Relaxed surfaces of SiO2 (Cmc21)

Miller indices refer to the conventional cell with roughly a = 13.8 Å, b = 17.4 Å, c = 5.0 Å. A slab's termination, or an adsorbate's site, needn't be the most stable one. Unless it was free, the lattice is the bulk crystal's, which may come from another functional.

A (110) slab (24 O and 12 Si atoms), relaxed in r2SCAN+rVV10 with the first 16 atoms held:
36
Lattice="4.971 0 0 0 11.0877 0 0 0 24.2712" pbc="T T F"
Si 3.725 5.441 10.659
O 2.202 5.972 10.659
Si 1.082 1.279 11.001
O 4.688 6.628 11.182
O 4.513 1.653 11.299
O 1.354 10.852 11.456
O 3.883 4.188 11.661
Si 1.239 6.746 11.7
O 2.028 2.308 11.822
O 1.652 8.295 11.773
Si 3.574 2.68 12.118
Si 1.745 9.714 12.516
O 3.253 9.964 13.031
O 1.398 6.048 13.145
O 3.883 2.57 13.69
O 0.768 9.742 13.804
O 1.625 0.972 6.742
Si 1.78 1.901 7.919
O 0.923 3.414 7.867
O 3.312 2.578 8.215
Si 4.439 3.613 8.365
O 4.139 4.949 9.157
O 1.341 1.463 9.448
Si 4.215 9.915 14.35
O 4.358 6.538 14.641
Si 0.952 6.247 14.683
O 4.071 0.321 15.051
Si 3.677 1.835 15.103
O 1.293 4.698 15.304
O 1.927 7.234 15.428
O 3.839 8.903 15.496
O 2.166 2.144 15.655
Si 1.059 3.257 15.747
Si 3.523 7.312 15.904
O 4.635 2.665 16.152
O 3.925 6.713 17.251

A (110) slab (24 O and 12 Si atoms), relaxed in r2SCAN+rVV10 with the first 20 atoms held:
36
Lattice="4.971 0 0 0 11.0877 0 0 0 24.3988" pbc="T T F"
O 4.513 1.653 10.081
O 1.354 10.852 10.238
O 3.883 4.188 10.443
Si 1.239 6.746 10.482
O 2.028 2.308 10.603
O 1.652 8.295 10.555
Si 3.574 2.68 10.9
Si 1.745 9.714 11.298
O 3.253 9.964 11.813
O 1.398 6.048 11.927
O 3.883 2.57 12.472
O 0.768 9.742 12.586
Si 4.23 9.992 13.1
Si 1.088 5.939 13.499
O 4.138 0.324 13.844
O 4.514 6.311 13.795
Si 3.725 1.873 13.917
O 1.398 4.431 13.955
O 3.839 8.854 14.161
O 2.028 6.966 14.318
O 2.148 4.181 7.028
Si 0.964 3.602 7.78
O 1.097 2.022 8.249
O 4.649 4.516 8.154
Si 3.817 5.341 9.343
O 2.307 5.97 9.445
Si 1.066 1.329 9.759
O 4.753 6.58 9.832
O 2.268 2.038 14.566
Si 3.552 7.29 14.64
O 4.792 2.648 14.953
Si 1.332 3.278 15.056
O 3.582 6.596 16.149
O 2.163 4.102 16.245
Si 3.45 5.016 16.619
O 4.633 4.438 17.371

A (010) slab (48 O and 24 Si atoms), relaxed in r2SCAN+rVV10:
72
Lattice="4.971 0 0 0 13.8246 0 0 0 30.2204" pbc="T T F"
O 4.492 3.702 6.848
O 4.492 10.123 6.848
Si 0.798 4.105 7.548
Si 0.798 9.72 7.548
O 1.408 5.593 7.591
O 1.408 8.232 7.591
O 1.662 3.192 8.542
Si 1.151 6.912 8.481
O 1.662 10.632 8.542
O 4.598 6.912 9.013
O 2.106 6.912 9.78
Si 1.787 2.838 10.109
Si 1.787 10.987 10.109
O 1.396 1.301 10.327
Si 3.629 6.912 10.305
O 1.396 12.524 10.327
O 3.295 3.082 10.623
O 3.295 10.743 10.623
O 0.808 3.824 10.944
O 0.808 10.001 10.944
Si 1.123 0 11.223
O 3.877 5.612 11.212
O 3.877 8.213 11.212
Si 4.266 4.073 11.451
Si 4.266 9.751 11.451
O 4.555 0 11.706
O 2.068 0 12.541
Si 3.613 0 13.016
O 4.165 3.777 13.024
O 4.165 10.048 13.024
O 3.919 1.298 13.912
O 3.919 12.527 13.912
Si 3.756 2.859 14.276
Si 3.756 10.965 14.276
O 2.232 3.187 14.69
O 2.232 10.637 14.69
O 4.718 3.187 15.53
O 4.718 10.637 15.53
Si 1.27 2.859 15.945
Si 1.27 10.965 15.945
O 1.434 1.298 16.308
O 1.434 12.527 16.308
Si 1.128 0 17.204
O 1.68 3.777 17.196
O 1.68 10.048 17.196
O 4.554 0 17.68
O 2.07 0 18.514
Si 1.781 4.073 18.77
Si 1.781 9.751 18.77
Si 3.609 0 18.997
O 1.392 5.612 19.008
O 1.392 8.213 19.008
O 3.293 3.824 19.276
O 3.293 10.001 19.276
O 0.81 3.082 19.598
O 0.81 10.743 19.598
O 3.881 1.301 19.893
Si 1.143 6.912 19.915
O 3.881 12.524 19.893
Si 4.272 2.838 20.111
Si 4.272 10.987 20.111
O 4.592 6.912 20.44
O 2.112 6.912 21.208
O 4.147 3.192 21.679
Si 3.637 6.912 21.74
O 4.147 10.632 21.679
O 3.894 5.593 22.629
O 3.894 8.232 22.629
Si 3.284 4.105 22.672
Si 3.284 9.72 22.672
O 2.006 3.702 23.372
O 2.006 10.123 23.372

A (100) slab (48 O and 24 Si atoms), relaxed in r2SCAN+rVV10 with the first 28 atoms held:
72
Lattice="4.971 0 0 0 17.3386 0 0 0 27.0188" pbc="T T F"
O 1.354 3.893 11.353
O 3.883 7.48 11.351
O 1.398 9.859 11.351
O 3.839 13.446 11.353
Si 1.745 3.664 12.891
Si 3.725 7.835 12.916
Si 1.239 9.504 12.916
Si 4.23 13.674 12.891
O 3.253 4.181 13.138
O 0.768 13.158 13.138
O 1.652 2.091 13.195
O 2.202 8.25 13.246
O 4.688 9.088 13.246
O 4.138 15.248 13.195
O 4.688 0.419 13.772
O 4.138 6.578 13.824
O 1.652 10.76 13.824
O 2.202 16.919 13.772
O 0.768 4.488 13.881
O 3.253 12.85 13.881
Si 1.239 0.834 14.103
Si 4.23 5.005 14.127
Si 1.745 12.334 14.127
Si 3.725 16.504 14.103
O 1.398 1.19 15.668
O 3.839 4.776 15.666
O 1.354 12.562 15.666
O 3.883 16.149 15.668
O 3.567 3.749 6.842
O 4.511 8.404 6.787
O 2.026 8.934 6.787
O 1.082 13.589 6.842
O 2.584 6.314 6.927
O 0.099 11.024 6.927
Si 3.088 7.827 7.309
Si 0.603 9.512 7.309
Si 2.601 4.756 7.417
Si 0.116 12.582 7.417
O 1.575 4.461 8.638
O 4.06 12.878 8.638
O 3.348 7.694 8.899
O 0.862 9.644 8.899
O 4.415 5.361 9.923
O 1.93 11.978 9.923
Si 1.018 4.913 10.109
Si 3.402 6.649 10.116
Si 0.917 10.69 10.116
Si 3.504 12.425 10.109
O 1.884 6.227 10.454
O 4.369 11.112 10.454
O 4.369 2.443 16.565
O 1.884 14.896 16.565
Si 0.917 2.02 16.903
Si 3.504 3.756 16.91
Si 1.018 13.583 16.91
Si 3.402 15.318 16.903
O 1.93 3.308 17.096
O 4.415 14.03 17.096
O 0.862 0.975 18.12
O 3.348 16.364 18.12
O 4.06 4.209 18.381
O 1.575 13.13 18.381
Si 0.116 3.913 19.602
Si 2.601 13.425 19.602
Si 0.603 0.842 19.71
Si 3.088 16.496 19.71
O 0.099 2.355 20.092
O 2.584 14.984 20.092
O 2.026 0.265 20.232
O 1.082 4.92 20.176
O 3.567 12.419 20.176
O 4.511 17.074 20.232

A (111) slab (72 O and 36 Si atoms), relaxed in r2SCAN+rVV10 with the first 38 atoms held:
108
Lattice="11.0877 0 0 2.4691 11.8975 0 0 0 27.2479" pbc="T T F"
O 6.657 1.822 11.376
O 6.063 8.425 11.355
Si 5.646 6.895 11.604
Si 7.91 0.845 11.651
O 4.122 1.756 12.1
Si 8.408 5.507 12.077
O 1.123 4.543 12.167
O 6.9 6.051 12.167
O 7.661 10.318 12.247
O 9.097 1.723 12.308
O 9.435 6.643 12.588
O 4.46 6.823 12.698
O 9.963 11.558 12.65
O 8.517 4.208 13.015
Si 8.922 10.49 13.243
Si 9.215 2.829 13.475
O 9.703 9.104 13.45
Si 3.748 2.129 13.624
Si 1.096 3.782 13.592
O 2.234 2.655 13.68
O 10.764 3.068 13.819
Si 9.809 7.558 13.863
O 4.777 3.269 14.14
Si 4.342 6.989 14.297
O 11.323 7.258 14.299
O 3.854 0.809 14.529
O 1.346 4.88 14.748
O 2.793 7.095 14.703
O 5.115 8.336 14.737
O 8.365 11.003 14.667
O 8.441 2.286 14.784
O 5.039 5.742 15.045
Si 1.373 6.458 15.097
O 8.78 7.208 15.065
Si 5.149 4.185 15.421
Si 7.104 11.647 15.447
O 6.657 3.899 15.893
O 6.063 10.502 15.872
O 8.796 11.379 5.728
Si 8.792 11.017 7.204
O 7.974 4.171 7.354
O 10.928 2.582 7.585
O 8.809 9.316 7.552
Si 9.474 3.342 7.942
Si 7.053 5.299 7.989
O 7.322 11.493 8.009
O 10.258 11.614 7.996
O 7.501 6.82 8.186
O 10.059 4.774 8.349
O 5.556 4.848 8.371
O 2.171 0.838 8.639
Si 8.547 8.192 8.636
O 8.635 2.191 8.695
Si 0.68 1.639 8.75
Si 8.872 0.544 8.858
O 10.567 0.499 8.908
Si 3.753 0.201 9.026
O 9.849 7.325 9.102
O 4.528 1.517 9.622
Si 10.127 5.81 9.568
Si 4.571 4.865 9.778
O 0.938 2.851 9.933
O 2.957 4.606 9.899
O 7.996 8.959 9.94
O 11.639 5.619 10.067
O 6.082 10.908 10.189
O 4.976 6.34 10.255
O 8.495 0.137 10.366
Si 1.428 4.326 10.525
O 8.901 5.259 10.537
O 5.254 3.774 10.727
Si 5.152 2.17 10.94
Si 6.935 9.71 10.913
Si 5.68 8.962 16.13
Si 7.919 2.945 16.185
Si 8.581 7.84 16.542
O 4.047 3.859 16.563
O 7.031 8.213 16.642
O 5.34 0.404 16.746
O 12.085 6.364 16.671
O 8.954 3.946 16.946
O 9.588 9.007 16.987
O 7.517 1.797 17.213
O 4.549 8.687 17.229
O 12.217 9.255 17.328
O 8.935 6.637 17.52
Si 6.608 0.57 17.737
Si 10.725 9.75 17.895
O 10.137 11.259 17.905
Si 9.06 5.146 18.022
Si 3.661 3.934 18.125
Si 12.069 5.707 18.155
O 2.209 4.619 18.315
O 10.604 5.038 18.563
O 3.771 2.461 18.775
O 4.941 4.749 18.805
Si 12.609 8.569 18.823
O 7.571 5.171 18.927
Si 4.671 8.861 18.871
Si 6.096 5.82 18.963
O 12.358 6.975 19.087
O 5.945 0.977 19.162
O 5.575 7.267 19.168
O 3.053 8.774 19.283
O 11.201 9.279 19.416
O 5.544 9.975 19.437
Si 4.745 1.764 19.881
O 4.636 2.041 21.359

A (001) slab (72 O and 36 Si atoms), relaxed in r2SCAN+rVV10 with the first 44 atoms held:
108
Lattice="11.0877 0 0 -2.4691 10.8093 0 0 0 28.633" pbc="T T F"
O 3.593 1.153 11.281
O 8.295 7.049 11.281
Si -1.373 6.306 11.373
Si 2.165 10.744 11.373
O 6.966 3.286 11.656
O 2.308 7.001 11.657
O 1.991 3.169 11.831
O 5.972 8.163 11.831
O -1.123 5.791 12.882
O 2.723 10.615 12.882
Si 7.34 2.988 13.197
Si 2.68 6.704 13.202
Si 1.873 3.687 13.354
Si 5.441 8.163 13.354
O 7.234 1.411 13.468
O 8.854 3.443 13.468
O 2.57 5.132 13.512
O 4.188 7.161 13.512
O 0.324 3.76 13.766
O 5.025 9.656 13.766
Si 6.453 0.065 13.859
Si 9.992 4.504 13.859
O 6.311 3.809 14.143
O 1.653 7.523 14.142
O 2.646 2.647 14.317
O 6.628 7.64 14.317
O 5.896 0.194 15.367
O 9.742 5.018 15.367
Si 5.939 4.105 15.688
Si 1.279 7.821 15.682
Si 3.177 2.647 15.839
Si 6.746 7.122 15.839
O 4.431 3.649 15.998
O 6.048 5.677 15.998
O -0.235 7.366 15.953
O 1.385 9.398 15.953
O 3.593 1.153 16.252
Si -1.373 6.306 16.344
O 8.295 7.049 16.252
Si 2.165 10.744 16.344
O 6.966 3.286 16.627
O 2.308 7.001 16.628
O 1.991 3.169 16.802
O 5.972 8.163 16.802
O 2.239 3.67 6.795
O 8.935 3.871 8.013
O 4.489 9.601 8.122
Si 2.021 3.692 8.294
O 7.498 1.402 8.52
Si 7.964 2.9 8.929
O 0.48 3.806 8.907
O 2.837 5.091 9.025
Si 6.97 0.065 9.217
O 6.58 3.703 9.24
Si 5.254 8.667 9.25
O 2.66 2.569 9.317
Si 10.044 3.94 9.259
O 1.491 7.403 9.324
Si 2.857 6.586 9.357
O 6.599 7.777 9.354
O 4.127 7.483 9.548
O 9.174 2.775 10.071
O 5.669 0.276 10.157
O -1.178 5.273 10.189
O 5.49 10.001 10.199
Si 5.96 4.083 10.682
Si 3.165 2.632 10.822
Si 1.141 7.873 10.849
O 6.05 5.679 10.937
Si 6.764 7.123 10.853
O 4.447 3.637 10.965
O 1.376 9.408 11.047
O -0.332 7.527 11.243
O -1.017 5.659 17.763
O 2.707 10.626 17.865
Si 7.276 3.11 18.199
Si 2.674 6.761 18.191
Si 1.879 3.704 18.329
Si 5.5 8.149 18.371
O 8.826 3.414 18.531
O 2.441 5.199 18.459
O 4.178 7.206 18.477
O 7.032 1.549 18.61
O 5.076 9.708 18.698
Si 6.467 0.063 18.827
O 0.344 3.671 18.849
Si 10.007 4.47 18.842
O 6.294 4.219 18.883
O 2.843 2.706 19.225
O 1.724 7.647 19.177
O 6.641 7.518 19.3
O -0.957 7.892 19.405
Si 0.501 8.055 20.12
O 9.691 5.246 20.226
O 3.228 10.788 20.312
Si 5.664 4.408 20.385
Si 3.874 2.861 20.477
O 3.992 4.497 20.643
Si -1.42 6.824 20.633
Si 4.194 0.045 20.731
O 5.512 2.756 20.706
O 0.815 9.596 20.656
Si 6.673 7.238 20.976
O 6.427 5.559 21.126
O 3.499 1.379 21.216
O 8.314 7.262 21.316
O 0.052 7.131 21.394
O 5.704 8.14 21.737

A (131) slab (72 O and 36 Si atoms), relaxed in r2SCAN+rVV10 with the first 39 atoms held:
108
Lattice="12.151 0 0 -5.8307 13.4846 0 0 0 24.5232" pbc="T T F"
O -1.276 7.283 10.385
O 1.684 13.477 10.391
O 4.59 2.732 10.496
O 2.356 6.142 10.878
O 7.602 9.205 11.019
O -0.779 12.789 11.072
Si 6.502 8.036 11.19
O -2.893 11.227 11.231
O 9.621 2.614 11.408
Si 0.771 12.806 11.528
O 0.338 8.897 11.675
O 6.205 4.347 11.788
Si -0.983 7.979 11.814
O 1.324 11.323 11.791
Si 4.88 3.425 11.924
O 7.204 6.793 11.941
O 5.258 8.581 12.044
Si -3.441 9.906 11.958
O 3.609 4.308 12.347
O -2.233 8.883 12.262
Si 2.73 5.65 12.372
O 2.802 9.298 12.474
Si 1.31 9.884 12.501
O 8.68 4.771 12.624
Si 7.177 5.337 12.619
Si 9.759 3.575 12.696
O -0.916 4.229 12.699
O 6.71 0.177 12.892
O -0.757 6.861 12.945
O 5.087 2.283 13.03
Si 4.001 8.382 13.021
O 3.576 6.824 13.085
O 1.397 5.35 13.214
O -4.13 10.303 13.364
Si -0.185 5.445 13.464
Si 5.959 1.226 13.865
O 9.548 2.704 14.027
O 0.758 9.995 14.021
O 6.624 5.444 14.132
O -1.633 10.651 6.402
O -3.197 13.328 6.874
O -0.11 3.674 7.449
O 5.667 6.59 7.451
O 1.588 13.342 7.738
Si -1.346 10.183 7.808
O 7.907 8.365 7.898
O 4.229 1.613 8.149
Si 4.696 5.534 8.08
O -1.751 6.298 8.08
Si 2.842 0.712 8.177
O -0.727 8.738 8.201
O 5.172 4.077 8.322
O 3.222 5.917 8.435
Si 6.943 7.278 8.352
O 1.638 1.753 8.463
Si 9.262 5.362 8.609
Si 0.6 2.971 8.653
O 7.768 5.802 8.67
O 0.778 6.672 8.843
Si -0.7 7.288 8.849
Si 7.711 0.779 8.967
Si 5.188 2.538 8.998
O 9.228 1.415 9.079
O 6.725 2.12 9.052
O -1.363 11.005 9.183
O 9.581 4.01 9.268
Si 1.894 5.652 9.398
O 1.5 4.124 9.495
O -2.843 13.246 9.525
O 6.042 7.476 9.749
O -0.504 2.419 9.763
Si 10.061 2.523 9.846
Si -1.979 12.107 10.215
O 4.342 8.734 14.539
O 7.095 2.04 14.718
O 4.45 11.543 14.686
O -2.827 12.249 14.675
Si -3.835 11.043 14.782
O 5.006 0.436 14.87
O 7.895 7.543 15.005
O -0.45 5.369 15.051
Si 8.634 2.089 15.198
Si 0.79 10.783 15.442
O 9.15 0.564 15.486
Si 6.937 6.249 15.487
Si -2.972 8.302 15.46
O 6.943 11.277 15.609
O -3.028 9.835 15.652
O -0.583 11.464 15.74
O 2.051 11.74 15.723
Si 3.497 12.477 15.686
Si -1.63 12.797 15.745
O -1.677 7.556 15.909
Si 4.63 8.246 16.022
Si 5.391 11.097 15.985
O 5.602 6.961 16.111
Si -0.887 6.161 16.354
O 8.869 3.065 16.47
O 1.011 9.451 16.487
O 7.798 5.465 16.559
O 3.136 7.783 16.675
Si 1.576 8.016 16.676
O 5.22 9.594 16.676
O 0.566 6.829 16.938
O 4.533 12.129 16.952
O -2.165 13.142 17.141
O -1.809 5.289 17.295
Si 8.815 4.409 17.441

A (310) slab (72 O and 36 Si atoms), relaxed in r2SCAN+rVV10 with the first 42 atoms held:
108
Lattice="4.971 0 0 0 26.9108 0 0 0 27.1389" pbc="T T F"
O 0.768 22.078 11.023
O 1.652 19.585 11.07
O 3.839 13.328 11.314
O 1.354 3.429 11.372
O 4.138 24.083 11.615
O 3.253 21.59 11.662
Si 1.745 21.027 11.768
Si 1.088 10.393 11.878
O 4.514 10.852 12
O 2.028 11.662 12.215
O 3.883 6.895 12.291
Si 3.568 12.124 12.338
O 2.202 25.55 12.603
O 1.652 1.214 12.689
Si 1.745 2.812 12.8
Si 3.725 25.064 12.816
O 4.688 26.361 12.818
O 1.398 9.195 12.902
O 3.253 3.248 13.171
Si 1.239 26.677 13.244
O 1.354 20.853 13.314
O 3.839 12.661 13.825
Si 3.725 6.837 13.895
O 0.768 3.355 13.968
O 3.883 24.319 14.237
Si 4.23 3.791 14.339
O 2.202 7.153 14.321
Si 1.239 8.45 14.323
O 4.138 5.389 14.45
O 4.688 7.963 14.536
Si 1.082 21.389 14.801
O 1.398 26.618 14.848
O 4.513 21.851 14.923
O 2.028 22.661 15.139
Si 3.574 23.121 15.261
Si 4.23 12.486 15.371
O 1.652 9.431 15.524
O 0.768 11.924 15.477
O 3.839 3.174 15.767
O 1.354 20.185 15.825
O 3.253 11.436 16.116
O 4.138 13.929 16.069
O 2.154 5.91 6.728
O 3.9 21.554 7.118
O 0.143 24.12 7.504
Si 0.958 5.774 7.644
O 4.685 6.802 7.641
Si 0.018 22.639 7.77
O 2.518 8.714 8.107
O 1.343 21.747 8.167
O 0.002 9.316 8.334
O 1.79 11.294 8.334
Si 2.853 21.268 8.315
Si 3.973 8.046 8.421
O 0.949 4.653 8.821
Si 1.476 9.749 8.8
O 2.82 19.727 8.801
O 3.586 13.193 8.906
Si 2.124 12.706 8.988
O 4.217 15.548 8.964
O 3.811 22.366 9.325
O 1.081 17.611 9.498
O 0.991 13.507 9.672
O 3.798 7.469 9.906
Si 2.278 18.633 9.914
Si 4.76 16.719 9.996
Si 4.506 14.274 10.079
O 1.495 9.805 10.415
O 3.578 17.787 10.362
Si 0.876 4.681 10.458
O 4.272 4.939 10.718
O 1.824 5.948 10.869
Si 3.406 6.29 10.912
Si 4.229 22.614 10.925
O 0.096 15.553 11.109
O 2.581 17.961 16.03
Si 0.92 0.313 16.227
Si 1.743 10.899 16.214
O 4.309 0.655 16.27
O 1.786 1.664 16.421
Si 3.361 1.922 16.681
O 3.981 23.708 16.724
O 1.093 15.727 16.777
Si 2.274 16.795 17.143
Si 2.02 19.24 17.059
Si 4.763 14.88 17.225
O 1.312 26.045 17.233
O 3.476 20.006 17.466
O 3.567 15.903 17.641
O 1.325 11.148 17.813
O 1.732 17.965 18.175
O 1.101 20.321 18.233
Si 4.609 20.808 18.151
O 3.435 1.95 18.318
O 0.335 13.786 18.338
Si 3.961 23.765 18.339
Si 1.487 25.468 18.718
Si 0.368 12.245 18.824
O 4.275 22.219 18.805
O 2.488 24.197 18.805
O 3.828 11.766 18.972
O 0.033 24.8 19.032
Si 2.503 10.875 19.369
Si 3.444 0.829 19.495
O 2.199 26.712 19.498
O 2.629 9.394 19.635
O 1.414 11.959 20.021
O 4.639 0.693 20.411
